Relaxed structures: amorphous SiO2/HfO2 with an oxide layer of 75% W and 25% La

Each slab has the added oxide between SiO2 below and HfO2 above. Learned potentials melted, quenched and relaxed it. DFT then relaxed only its middle, for up to 12 steps.

A slab (Hf24La2O117Si24W6), relaxed in r2SCAN:
173
Lattice="10.5 0 0 0 10.5 0 0 0 30" pbc="T T F"
O 3.533 9.895 5.009
O 1.272 0.677 5.098
O 3.287 2.171 5.064
O 3.229 7.18 5.358
O 9.991 2.781 5.452
Si 2.821 0.724 5.612
O 2.45 4.68 5.575
O 9.232 0.253 5.801
O 5.011 3.895 5.752
Si 0.002 1.269 5.859
O 7.404 2.807 5.908
Si 3.462 3.5 5.971
Si 3.416 8.642 6.039
Si 2.376 6.126 6.269
Si 8.826 3.444 6.379
O 0.836 6.633 6.431
O 8.62 5.064 6.478
Si 6.089 3.212 6.756
O 1.993 8.897 6.835
O 7.237 9.408 6.926
O 4.726 8.61 6.972
Si 8.752 9.887 7.1
O 3.221 0.674 7.218
O 6.768 6.92 7.172
O 9.786 8.64 7.273
O 0.48 1.343 7.418
Si 0.744 7.982 7.362
O 5.498 1.942 7.578
O 3.233 3.182 7.571
Si 7.53 5.58 7.594
Si 6.188 8.374 7.59
O 6.457 4.384 7.807
O 3.021 6.167 7.784
O 9.069 2.975 7.921
Si 3.953 1.817 8.12
O 8.807 0.345 8.419
Si 9.789 1.639 8.478
O 1.074 7.511 8.896
O 8.115 5.709 9.157
Si 2.434 6.657 9.197
O 5.994 8.489 9.2
O 3.844 1.681 9.681
O 10.45 2.005 9.901
O 3.535 7.611 9.863
O 2.197 5.325 10.084
Si 4.831 8.432 10.342
Si 7.936 5.138 10.688
O 6.257 1.208 10.776
O 4.341 9.899 10.757
Si 4.689 0.954 10.854
O 8.028 3.532 10.866
O 6.463 5.462 11.319
O 9.119 0.459 11.393
Si 10.409 1.459 11.437
O 9.086 5.856 11.642
Si 2.369 5.156 11.681
O 5.38 7.746 11.69
O 1.453 1.061 11.771
Hf 7.757 1.857 11.845
O 3.859 5.604 12.099
O 4.035 1.621 12.181
O 2.185 3.605 12.165
Si 5.375 6.218 12.238
O 1.208 6.156 12.26
Si 2.523 2.058 12.504
O 9.891 2.44 12.656
Si 10.163 6.288 12.755
O 9.781 7.838 13.299
O 6.561 1.697 13.482
O 5.639 6.231 13.821
O 3.198 9.055 13.798
O 2.372 1.649 14.096
O 10.187 5.4 14.122
O 7.117 8.683 14.122
O 8.898 0.256 14.152
W 8.772 9.016 14.374
W 2.687 10.342 14.847
La 10.449 2.126 15.028
O 0.917 10.234 14.987
O 1.749 3.942 15.075
W 6.056 2.147 15.165
O 4.617 3.222 15.219
O 2.068 6.685 15.152
O 4.579 0.555 15.26
La 4.479 7.347 15.275
O 7.429 3.144 15.538
W 0.87 5.498 15.639
O 8.955 8.801 16.17
O 9.882 4.02 16.385
O 10.11 6.584 16.497
O 3.056 9.616 16.488
O 6.408 1.118 16.728
Hf 3.07 3.439 16.659
O 5.492 8.934 16.693
O 1.509 2.129 17.024
O 4.673 5.072 16.97
W 4.798 10.49 17.228
O 1.784 5.053 17.295
Si 9.767 7.941 17.338
O 3.888 1.702 17.481
O 7.613 5.231 17.511
O 0.671 8.631 17.649
Si 9.049 4.398 17.695
W 5.925 5.211 18.258
O 8.642 3.096 18.62
O 5.545 6.935 18.573
O 8.893 7.615 18.613
O 5.84 0.097 18.788
O 5.943 3.356 18.754
O 9.965 5.169 18.805
O 3.454 10.165 18.825
O 8.549 0.144 18.879
Hf 2.117 1.645 18.943
O 3.205 3.606 18.856
Hf 7.273 1.598 19.181
O 2.725 6.93 19.167
Hf 1.839 8.804 19.246
Hf 1.742 5.054 19.45
O 0.907 0.212 19.612
O 0.891 3.057 19.767
O 5.487 5.208 20.176
O 0.335 8.373 20.439
Hf 4.555 3.318 20.477
Hf 9.627 3.685 20.515
Hf 9.399 6.875 20.45
Hf 4.407 7.045 20.458
Hf 9.575 10.168 20.456
Hf 4.69 10.314 20.557
O 5.825 1.666 20.709
O 5.583 8.601 20.692
O 3.223 1.68 20.776
O 8.595 1.749 20.886
O 8.278 5.182 20.945
O 0.412 5.395 20.932
O 3.146 5.066 20.974
O 8.393 8.633 21.037
O 3.094 8.781 20.966
O 4.284 3.437 22.597
O 9.537 3.431 22.613
O 4.285 6.938 22.593
O 9.536 6.933 22.614
O 4.283 10.439 22.597
O 9.535 10.43 22.611
O 1.759 3.437 22.795
O 7.01 3.439 22.802
O 1.756 6.936 22.791
O 7.012 6.941 22.802
O 1.756 10.433 22.792
O 7.009 10.443 22.804
Hf 2.876 1.686 23.078
Hf 8.127 1.689 23.098
Hf 2.875 5.188 23.078
Hf 8.127 5.189 23.098
Hf 2.875 8.686 23.076
Hf 8.127 8.692 23.096
Hf 0.296 3.433 24.193
Hf 5.537 3.44 24.185
Hf 0.295 6.934 24.192
Hf 5.537 6.941 24.182
Hf 0.294 10.432 24.191
Hf 5.535 10.441 24.186
O 4.244 8.691 24.55
O 1.446 1.683 24.61
O 4.245 1.693 24.554
O 6.687 1.692 24.62
O 9.504 1.683 24.566
O 1.442 5.187 24.61
O 4.244 5.193 24.552
O 6.684 5.191 24.615
O 9.499 5.182 24.571
O 1.444 8.681 24.61
O 6.684 8.692 24.616
O 9.5 8.69 24.57

A slab (Hf24La2O117Si24W6), relaxed in r2SCAN:
173
Lattice="10.5 0 0 0 10.5 0 0 0 30" pbc="T T F"
O 6.418 1.572 5.088
O 6.151 4.342 5.114
O 4.098 6.416 5.089
O 1.29 6.825 5.133
O 9.166 7.465 5.233
O 8.534 3.008 5.261
O 7.341 9.453 5.395
O 0.769 2.7 5.66
Si 6.956 3.012 5.657
O 10.021 4.987 5.723
Si 5.498 5.743 5.721
O 6.619 6.899 5.665
O 4.811 10.078 5.653
Si 6.309 0.128 5.847
Si 2.75 7.057 5.828
Si 10.364 6.546 5.863
Si 7.791 7.989 5.948
O 2.642 0.963 6.118
Si 9.867 3.431 6.068
O 2.774 8.665 6.059
Si 3.431 10.082 6.482
Si 2.055 2.389 6.616
O 3.116 3.634 6.636
O 5.06 5.32 7.228
O 2.64 6.227 7.222
O 6.863 2.955 7.29
O 6.517 0.387 7.432
O 10.346 6.828 7.474
O 9.66 3.035 7.643
Si 3.524 4.917 7.581
O 8.091 8.083 7.556
O 3.594 10.123 8.088
O 1.585 2.335 8.174
Si 6.589 1.735 8.318
Si 9.029 7.041 8.395
O 8.13 5.674 8.569
Si 0.035 2.095 8.746
O 5.124 2.165 8.93
O 10.391 0.43 8.986
O 3.586 4.426 9.123
O 7.632 1.633 9.497
O 9.685 8.127 9.484
O 1.758 9.012 9.477
Si 3.295 9.541 9.569
Si 0.194 9.425 9.743
Si 4.697 3.469 9.815
O 6.088 4.318 10.042
Si 7.282 5.416 9.961
O 4.41 8.436 10.073
O 10.125 2.837 10.158
O 6.669 6.871 10.32
O 3.394 0.288 10.605
O 8.442 4.89 11.018
Si 7.37 1.263 11.054
Si 5.471 7.704 11.101
O 4.084 2.832 11.188
O 0.14 9.607 11.349
O 8.245 10.469 11.263
O 5.851 0.992 11.444
Si 9.245 3.478 11.37
Si 4.26 1.247 11.571
O 7.924 2.57 11.851
O 2.145 5.721 11.952
O 4.779 6.563 11.998
O 6.218 8.787 12.048
Si 9.446 10.108 12.299
O 10.082 3.552 12.733
O 9.877 0.981 12.999
O 3.821 0.846 13.089
W 3.195 6.215 13.194
O 8.735 8.992 13.233
Si 7.128 8.659 13.415
O 3.52 8.226 13.473
O 4.17 4.833 13.746
La 6.592 5.056 13.701
O 1.381 9.953 13.796
O 7.006 7.153 13.922
W 3.055 9.891 14.039
W 9.613 2.394 14.267
O 6.563 9.832 14.43
O 2.021 6.34 14.628
O 8.741 3.905 14.928
O 8.379 1.195 15.063
O 0.529 2.233 15.18
Si 7.337 0.081 15.666
O 6.036 4.973 15.847
O 3.267 10.063 15.768
O 8.902 6.752 16.244
O 0.207 9.448 16.408
O 8.097 9.365 16.467
Hf 2.017 5.906 16.585
O 6.435 0.838 16.734
O 0.601 4.35 16.79
O 3.879 6.574 16.8
O 3.232 4.197 16.904
Hf 9.197 4.806 16.979
W 9.509 8.298 17.013
W 4.951 5.073 17.283
O 0.651 7.138 17.386
O 8.179 3.312 17.554
O 5.443 3.444 17.901
La 1.936 10.349 17.896
O 6.354 6.341 17.974
Hf 6.835 2.066 18.244
Hf 1.836 3.274 18.24
O 0.428 1.828 18.402
O 3.168 1.751 18.412
O 9.416 8.394 18.826
O 1.893 5.356 18.852
O 9.47 5.396 18.947
O 4.305 8.261 19.121
O 4.554 5.463 19.223
O 6.834 8.624 19.297
O 1.606 8.607 19.43
W 5.773 7.185 19.52
O 8.363 1.286 19.559
Hf 0.588 6.844 19.557
O 5.603 1.419 19.799
Hf 10.422 1.49 20.33
O 2.091 3.284 20.251
O 1.752 0.602 20.364
O 7.192 3.524 20.448
Hf 3.576 1.612 20.497
Hf 8.477 4.909 20.701
Hf 3.191 5.016 20.671
O 7.13 6.586 20.715
Hf 3.127 8.51 20.764
Hf 8.334 8.737 20.762
O 1.992 6.668 21.027
Hf 7.101 1.477 21.122
O 9.714 6.912 21.139
O 9.839 3.288 21.183
O 4.563 6.936 21.187
O 4.139 10.238 21.217
O 9.77 10.204 21.171
O 4.384 3.362 21.269
O 7.067 10.071 21.435
O 3.246 1.541 22.843
O 8.496 1.541 22.846
O 3.246 5.043 22.843
O 8.496 5.042 22.846
O 3.247 8.541 22.843
O 8.497 8.54 22.845
O 0.524 1.538 23.046
O 5.775 1.54 23.041
O 0.524 5.038 23.044
O 5.775 5.04 23.04
O 0.525 8.539 23.043
O 5.774 8.541 23.04
Hf 4.663 3.291 23.326
Hf 9.912 3.288 23.331
Hf 4.662 6.79 23.326
Hf 9.912 6.788 23.331
Hf 4.664 10.292 23.328
Hf 9.914 10.287 23.33
Hf 2 1.538 24.43
Hf 7.249 1.539 24.431
Hf 2 5.037 24.431
Hf 7.249 5.039 24.431
Hf 2.001 8.537 24.43
Hf 7.248 8.54 24.43
O 3.295 3.29 24.799
O 8.545 3.291 24.804
O 3.296 6.79 24.802
O 8.545 6.79 24.805
O 3.297 10.29 24.8
O 8.546 10.289 24.803
O 0.854 3.288 24.858
O 6.104 3.291 24.854
O 0.856 6.788 24.855
O 6.104 6.791 24.852
O 0.855 10.287 24.856
O 6.104 10.291 24.853

A slab (Hf24La2O117Si24W6), relaxed in r2SCAN:
173
Lattice="10.5 0 0 0 10.5 0 0 0 31" pbc="T T F"
O 2.559 4.74 5.494
O 4.433 6.752 5.508
O 5.259 4.156 5.564
O 10.474 4.151 5.831
Si 4.066 5.213 5.942
O 2.59 8.597 5.941
O 5.955 1.586 6.049
O 5.133 9.379 6.004
O 7.864 3.404 6.242
O 10.284 9.016 6.219
Si 4.122 8.143 6.347
Si 6.244 3.152 6.428
Si 1.242 4.993 6.446
O 0.971 6.608 6.477
O 7.634 10.082 6.505
Si 1.165 8.214 6.648
Si 6.064 0.06 6.662
Si 9.262 3.897 6.906
Si 8.955 9.348 7.144
O 3.843 5.244 7.541
O 9.126 5.378 7.548
O 8.441 7.936 7.718
O 4.256 7.725 7.945
O 5.896 3.523 7.974
O 1.379 4.453 7.997
O 9.848 2.943 8.12
O 5.434 0.229 8.162
O 1.408 8.662 8.181
O 6.817 6.023 8.322
Si 8.358 6.497 8.398
O 9.446 10.3 8.358
Si 3.867 6.323 8.735
Si 6.134 4.733 9.035
Si 0.545 3.571 9.095
O 1.793 2.61 9.542
O 2.516 6.561 9.491
Si 1.67 7.955 9.611
Si 8.779 0.434 9.744
Si 5.667 0.517 9.717
O 7.244 1.097 9.687
O 4.816 5.532 9.818
O 8.622 6.268 9.989
O 4.283 1.331 10.136
O 0.256 7.393 10.065
O 0.059 4.578 10.253
O 9.883 1.471 10.411
O 6.301 3.936 10.469
Si 2.874 2.048 10.631
O 5.647 9.666 10.592
Si 10.083 6.068 10.725
O 2.484 8.854 10.663
O 8.59 9.64 10.69
O 3.621 3.429 11.241
Si 4.909 4.362 11.251
O 1.859 1.103 11.508
Si 0.213 1.373 11.874
Si 5.667 9.254 12.171
O 10.369 6.229 12.288
Si 2.801 8.534 12.257
Si 8.578 9.726 12.325
O 3.406 7.027 12.444
O 5.908 7.66 12.367
O 9.733 0.316 12.645
O 5.154 5.145 12.589
O 4.093 9.503 12.674
O 7.005 10 12.766
O 0.32 2.617 12.858
O 9.11 8.346 12.893
O 1.326 8.476 12.916
Si 4.855 6.665 13.117
Si 10.492 7.572 13.252
O 2.625 2.982 14.373
O 7.895 6.063 14.382
O 1.121 0.494 14.676
W 0.935 2.231 14.723
O 4.849 6.807 14.706
O 10.43 7.188 14.788
O 9.946 2.785 15.471
O 2.935 8.593 15.585
W 8.758 6.768 15.694
O 5.649 9.188 15.942
O 2.464 5.079 16.006
O 8.467 8.656 16.049
O 5.328 4.094 16.113
Hf 3.494 3.135 16.201
W 4.418 7.93 16.207
O 1.651 2.229 16.611
O 9.477 5.535 16.642
O 4.21 1.273 16.664
O 7.473 0.653 16.841
O 7.029 6.445 16.927
O 10.252 0.148 17.025
La 2.097 10.404 17.106
O 7.768 3.647 17.422
W 6.45 4.771 17.36
O 4.101 6.643 17.501
W 8.685 9.884 17.49
Hf 5.658 0.146 17.59
W 2.117 5.62 17.674
O 1.284 7.24 17.689
O 4.152 9.111 17.958
La 9.89 2.688 18.094
O 3.343 3.851 18.118
O 0.791 4.655 18.234
O 9.363 8.38 18.431
O 6.993 9.274 18.459
O 5.78 4.681 18.982
O 8.981 0.501 19.146
O 2.475 0.949 19.294
O 5.403 1.206 19.312
O 2.592 6.19 19.544
O 9.078 6.238 19.649
Hf 0.309 7.453 19.718
Hf 3.946 7.829 19.75
Hf 3.622 2.641 19.775
O 5.825 7.128 19.771
Hf 7.747 7.894 19.925
O 1.914 8.763 20.032
O 9.686 3.37 20.185
O 1.948 3.371 20.492
O 9.696 8.709 20.821
O 4.269 9.415 20.89
Hf 9.115 0.154 21.116
Hf 5.809 0.325 21.147
O 4.268 4.088 21.074
Hf 9.045 4.891 21.148
Hf 5.831 5.412 21.088
O 7.267 9.443 21.086
Hf 2.326 10.496 21.053
O 7.261 4.128 21.226
Hf 2.422 5.091 21.245
O 0.581 6.204 21.422
O 0.518 0.818 21.539
O 3.918 1.362 21.577
O 3.961 6.63 21.601
O 7.504 6.668 21.649
O 7.5 1.353 21.66
O 2.242 0.108 23.27
O 5.74 0.109 23.269
O 9.244 0.109 23.27
O 2.24 5.359 23.268
O 5.742 5.36 23.268
O 9.243 5.359 23.267
O 2.242 2.634 23.462
O 5.742 2.635 23.464
O 9.239 2.635 23.461
O 2.241 7.886 23.46
O 5.742 7.886 23.463
O 9.241 7.885 23.461
Hf 0.49 1.52 23.751
Hf 3.991 1.519 23.752
Hf 7.49 1.52 23.753
Hf 0.49 6.77 23.75
Hf 3.991 6.771 23.75
Hf 7.491 6.771 23.751
Hf 2.242 4.105 24.851
Hf 5.742 4.106 24.851
Hf 9.241 4.106 24.851
Hf 2.242 9.355 24.852
Hf 5.742 9.356 24.853
Hf 9.243 9.355 24.853
O 3.991 0.149 25.228
O 7.491 0.148 25.227
O 0.492 0.15 25.227
O 0.49 5.4 25.224
O 3.99 5.4 25.224
O 7.493 5.399 25.224
O 0.491 2.958 25.274
O 3.991 2.959 25.277
O 7.491 2.958 25.28
O 0.492 8.207 25.276
O 3.99 8.208 25.276
O 7.492 8.207 25.278

A slab (Hf24La2O117Si24W6), relaxed in r2SCAN:
173
Lattice="10.5 0 0 0 10.5 0 0 0 30" pbc="T T F"
O 8.712 0.802 5.039
O 3.571 0.845 5.206
O 0.924 1.578 5.154
O 3.072 6.178 5.195
O 9.361 3.34 5.281
O 2.744 3.464 5.295
O 6.132 10.405 5.437
O 8.337 8.736 5.481
Si 9.87 1.815 5.619
O 0.664 5.128 5.602
Si 2.43 1.911 5.723
O 8.807 6.131 5.691
O 4.128 8.732 5.665
Si 2.249 4.91 5.843
Si 7.721 10.218 5.783
Si 9.651 4.77 6.025
Si 4.583 10.281 5.964
Si 3.612 7.319 6.251
Si 8.448 7.494 6.521
O 4.711 6.505 7.13
O 9.931 1.533 7.223
O 7.008 7.413 7.215
O 2.352 7.602 7.261
O 2.51 1.845 7.35
O 7.852 10.403 7.395
O 2.392 4.998 7.468
O 4.439 0.126 7.567
O 9.295 4.494 7.597
O 9.434 7.773 7.799
O 7.606 2.42 7.891
O 6.715 4.896 7.979
Si 6.062 6.389 7.99
Si 8.604 1.15 8.076
Si 7.96 3.932 8.35
Si 2.115 6.365 8.3
Si 3.667 1.329 8.369
O 4.771 2.489 8.745
O 0.701 6.484 9.074
Si 9.806 7.255 9.263
O 3.183 6.725 9.474
O 5.928 6.948 9.475
O 3.022 0.493 9.618
O 8.888 0.804 9.604
O 8.521 3.686 9.878
O 3.001 3.956 10.026
O 8.81 6.271 10.122
Si 4.521 3.277 10.22
O 9.713 8.593 10.177
O 0.752 0.32 10.71
O 0.541 4.248 10.799
Si 9.748 0.757 10.928
Si 2.302 10.396 10.928
O 5.458 4.305 10.953
Si 3.094 7.267 10.988
Si 6.074 7.341 11.008
Si 9.562 3.704 11.107
O 7.098 8.64 11.105
O 2.395 8.758 11.066
O 4.329 2.023 11.245
Si 2.087 4.419 11.272
Si 8.69 8.729 11.446
O 4.588 7.513 11.613
O 9.7 2.184 11.712
Si 8.451 6.121 11.736
O 2.378 5.989 11.759
O 6.85 6.222 11.908
O 9.115 10.192 12.011
O 8.954 4.69 12.264
O 2.626 0.622 12.377
O 9.064 7.472 12.427
O 2.403 3.379 12.483
Si 3.453 2.062 12.609
La 5.317 4.522 13.684
O 4.412 2.425 13.818
O 7.958 1.038 13.977
La 0.08 0.667 14.105
O 6.318 6.564 14.574
O 1.945 1.847 14.786
O 1.518 9.51 14.909
O 6.93 3.524 15.063
W 7.931 2.08 15.369
O 9.655 2.486 15.412
O 1.154 6.865 15.628
O 9.653 9.715 15.744
O 4.387 5.317 15.828
O 4.023 7.7 15.991
W 5.717 7.081 16.142
W 0.735 8.517 16.17
O 6.918 8.499 16.285
W 2.268 2.398 16.449
O 2.143 4.187 16.493
O 7.577 0.994 16.789
Hf 2.839 6.097 16.81
O 3.793 1.833 17.026
Hf 8.239 9.568 17.347
O 0.947 1.646 17.435
O 6.316 5.959 17.493
O 9.849 8.235 17.582
O 1.82 8.62 17.581
O 5.144 8.401 18.078
O 1.088 5.933 18.213
O 3.725 6.101 18.695
O 7.629 8.261 18.953
O 9.484 10.483 18.987
O 6.854 0.037 19.073
O 6.906 3.384 19.066
O 9.697 3.692 19.095
O 4.408 3.419 19.192
Hf 5.699 5.104 19.207
O 1.579 3.499 19.331
Hf 0.32 8.683 19.348
O 4.456 0.02 19.413
O 1.425 10.418 19.444
Hf 0.522 1.707 19.461
Hf 5.667 1.801 19.546
W 0.416 5.095 19.627
W 5.743 8.975 19.581
O 9.866 6.761 19.793
O 5.716 7.07 20.132
O 2.034 8.3 20.461
Hf 8.311 3.496 20.643
O 7.349 5.303 20.579
Hf 3.483 6.879 20.603
Hf 8.317 0.037 20.714
Hf 3.1 3.473 20.725
Hf 8.031 7.219 20.705
Hf 2.947 10.367 20.737
O 1.912 5.407 20.774
O 1.983 1.713 20.941
O 7.152 1.747 20.953
O 9.693 1.718 21.071
O 4.404 8.79 21.125
O 9.668 8.881 21.114
O 4.477 1.818 21.197
O 4.48 5.098 21.162
O 7.023 8.989 21.214
O 9.87 4.853 21.261
O 3.307 3.467 22.826
O 8.562 3.486 22.825
O 3.312 6.957 22.832
O 8.565 6.985 22.824
O 3.306 10.48 22.835
O 8.559 10.474 22.833
O 0.584 3.478 23.027
O 5.836 3.476 23.013
O 0.592 6.979 23.024
O 5.838 6.973 23.015
O 0.585 10.476 23.04
O 5.831 10.477 23.029
Hf 4.715 1.728 23.316
Hf 9.972 1.728 23.318
Hf 4.716 5.223 23.31
Hf 9.972 5.231 23.311
Hf 4.723 8.722 23.313
Hf 9.972 8.726 23.323
Hf 2.056 3.474 24.414
Hf 7.3 3.481 24.406
Hf 2.055 6.97 24.416
Hf 7.306 6.976 24.406
Hf 2.057 10.474 24.423
Hf 7.303 10.478 24.414
O 0.905 1.729 24.848
O 3.346 1.727 24.792
O 6.153 1.734 24.839
O 8.592 1.735 24.78
O 0.902 5.229 24.844
O 3.345 5.214 24.786
O 6.151 5.227 24.835
O 8.592 5.235 24.776
O 3.347 8.718 24.78
O 6.156 8.724 24.837
O 8.595 8.727 24.789
O 0.907 8.721 24.853

A slab (Hf24La2O117Si24W6), relaxed in r2SCAN:
173
Lattice="10.5 0 0 0 10.5 0 0 0 31" pbc="T T F"
O 4.519 5.859 5.472
O 6.736 7.377 5.611
O 4.384 8.617 5.574
O 4.951 3.143 5.806
O 8.844 5.83 5.949
O 5.227 0.574 6.008
Si 5.155 7.275 5.995
O 8.979 3.137 6.148
O 2.621 10.382 6.261
O 0.638 4.596 6.405
Si 4.517 4.554 6.463
Si 8.043 7.101 6.546
Si 4.161 9.939 6.48
O 9.036 8.365 6.608
O 8.569 0.456 6.654
O 1.422 2.11 6.716
Si 9.541 4.578 6.665
Si 5.426 1.963 6.823
Si 8.461 1.982 7.17
O 3.075 4.313 7.156
Si 1.598 0.597 7.296
Si 1.624 3.633 7.27
O 6.899 2.22 7.389
Si 9.264 9.726 7.444
O 0.322 10.137 7.489
O 5.689 4.797 7.57
O 5.017 7.252 7.621
O 7.51 6.721 8.043
O 4.37 9.854 8.12
O 4.508 1.939 8.177
O 9.303 4.631 8.298
Si 6.006 6.187 8.342
O 9.339 2.092 8.551
O 2.257 0.732 8.775
O 1.1 3.578 8.823
O 8.564 9.489 8.912
Si 3.866 0.668 8.961
Si 10.008 3.449 9.183
O 5.931 5.851 9.976
O 3.208 3.581 10.435
O 4.269 0.978 10.48
O 0.007 9.666 10.454
Si 8.891 9.81 10.453
O 5.723 3.289 10.786
O 10.024 3.353 10.768
Si 4.314 2.505 11.096
O 8.032 8.675 11.232
O 8.628 0.702 11.31
Si 5.741 4.847 11.294
O 2.164 6.305 11.422
Si 2.799 4.764 11.517
O 1.259 1.262 11.61
O 2.115 9.066 11.744
Si 0.927 10.163 11.673
Si 0.566 2.756 11.884
O 4.302 5.182 12.014
O 1.574 3.959 12.26
Si 2.182 7.578 12.45
O 6.776 4.861 12.585
O 4.026 2.385 12.655
O 5.985 8.106 12.847
Si 7.495 8.63 12.752
O 9.985 2.387 13.025
O 10.436 9.897 13.012
W 8.584 1.156 13.215
O 7.31 2.386 13.366
O 0.848 7.489 13.413
O 3.494 7.583 13.384
O 7.477 10.135 13.365
O 8.692 7.879 13.595
Si 4.685 8.639 13.723
O 4.204 10.143 13.665
Si 10.177 8.491 13.866
W 6.846 4.101 14.393
La 3.65 1.633 14.664
O 1.564 3.081 14.686
O 9.248 0.81 14.843
O 5.199 3.883 14.821
O 7.424 5.623 15.109
O 5.235 8.379 15.269
O 10.163 8.87 15.466
O 1.49 0.525 15.651
O 7.634 3.093 15.797
O 0.013 5.252 15.915
O 5.426 0.447 16.231
W 1.041 3.771 16.208
W 10.446 0.04 16.371
O 10.487 2.328 16.845
W 5.513 9.307 16.833
O 2.602 3.818 16.992
La 8.54 6.372 17
O 6.021 6.994 17.249
O 8.866 0.505 17.256
Hf 8.486 2.452 17.526
O 7.057 9.27 17.787
O 4.074 9.244 17.873
O 0.53 9.709 17.87
O 8.217 4.447 18.182
O 0.498 4.54 18.309
Si 5.258 6.573 18.56
O 3.873 5.77 18.666
O 7.495 2.131 19.242
O 6.216 5.678 19.548
O 8.72 7.663 19.491
O 9.895 2.45 19.555
O 2.146 2.921 19.745
O 5.339 7.878 19.662
O 5.681 0.036 19.76
O 2.247 0.212 19.752
O 2.239 8.17 19.797
W 0.445 3.934 19.932
Hf 7.46 9.434 19.861
Hf 0.637 9.519 19.934
O 9.233 10.294 19.894
O 5.429 3.25 20.014
Hf 7.371 4.077 20.018
Hf 3.914 9.533 20.026
Hf 3.687 4.26 20.053
O 9.531 5.01 20.559
O 1.699 5.223 20.676
Hf 5.78 1.545 21.205
Hf 9.178 1.398 21.279
Hf 8.998 6.837 21.276
Hf 2.337 6.967 21.348
Hf 2.225 1.578 21.354
O 4.053 5.722 21.427
Hf 5.771 6.767 21.388
O 0.491 0.35 21.547
O 7.429 0.352 21.508
O 3.995 0.501 21.519
O 0.357 7.93 21.58
O 7.367 8.214 21.649
O 7.553 2.892 21.744
O 7.383 5.606 21.666
O 0.446 2.94 21.783
O 3.725 3.03 21.818
O 3.965 8.28 21.768
O 2.177 1.81 23.436
O 5.67 1.808 23.437
O 9.164 1.808 23.438
O 2.174 7.066 23.411
O 5.667 7.062 23.415
O 9.165 7.063 23.412
O 2.174 4.337 23.621
O 5.669 4.335 23.632
O 9.17 4.334 23.627
O 2.176 9.593 23.61
O 5.679 9.591 23.613
O 9.174 9.592 23.61
Hf 0.422 3.222 23.919
Hf 3.921 3.219 23.924
Hf 7.419 3.221 23.925
Hf 0.424 8.477 23.89
Hf 3.925 8.474 23.891
Hf 7.424 8.473 23.894
Hf 2.177 0.553 25.014
Hf 5.676 0.553 25.017
Hf 9.174 0.552 25.015
Hf 2.173 5.815 25
Hf 5.67 5.815 25.007
Hf 9.171 5.815 25.002
O 0.423 1.848 25.389
O 3.923 1.847 25.398
O 7.419 1.849 25.399
O 0.423 4.667 25.436
O 3.918 4.665 25.444
O 7.421 4.667 25.442
O 0.421 7.107 25.361
O 3.919 7.106 25.369
O 7.419 7.107 25.37
O 0.426 9.904 25.428
O 3.927 9.903 25.428
O 7.428 9.904 25.433
